Relaxed point defects in ReFeP (Pnma)

Each is one defect in a periodic cell, named by the atoms that it adds and removes. Nearby atoms may have rearranged, and its site needn't be the most stable one. Unless it was free, the lattice is the bulk crystal's, which may come from another functional.

One interstitial H atom (Fe16HP16Re16), relaxed in r2SCAN with the lattice free:
49
Lattice="-5.7148 -0.0002 6.5187 -5.7229 7.5047 -0.0071 -22.892 15.0092 -0.0281" pbc="T T T"
Fe -3.651 2.809 0.424
Fe -9.377 6.559 0.428
Fe -15.101 10.317 0.421
Fe -20.82 14.068 0.403
P -7.263 6.597 0.798
P -12.988 10.278 0.792
P -18.688 14.068 0.761
P -24.411 17.818 0.754
Re -22.693 15.948 1.04
Re -5.502 4.686 1.066
Re -11.247 8.434 1.054
Re -16.977 12.191 1.051
Re -19.857 12.191 2.128
Re -2.673 0.938 2.18
Re -8.383 4.686 2.167
Re -14.119 8.434 2.166
P -15.83 10.322 2.449
P -21.551 14.074 2.437
P -4.382 2.803 2.458
P -10.107 6.554 2.456
Fe -6.509 2.805 2.806
Fe -12.24 6.559 2.797
Fe -17.963 10.317 2.79
Fe -23.678 14.072 2.785
Fe -10.644 8.431 3.694
Fe -16.37 12.191 3.7
Fe -22.09 15.95 3.68
Fe -27.808 19.695 3.668
P -12.774 8.439 4.029
P -18.524 12.191 3.97
P -24.22 15.942 4.015
P -29.932 19.695 3.999
Re -14.477 10.315 4.306
Re -20.211 14.067 4.302
Re -25.934 17.819 4.295
Re -31.647 21.571 4.284
Re -11.633 6.588 5.443
Re -17.357 10.287 5.437
Re -23.06 14.068 5.419
Re -28.783 17.817 5.412
P -9.838 4.687 5.703
P -15.625 8.434 5.708
P -21.374 12.19 5.7
P -27.071 15.947 5.694
H -11.912 4.674 5.917
Fe -19.244 12.191 6.032
Fe -24.948 15.935 6.041
Fe -30.638 19.695 6.03
Fe -13.501 8.446 6.055
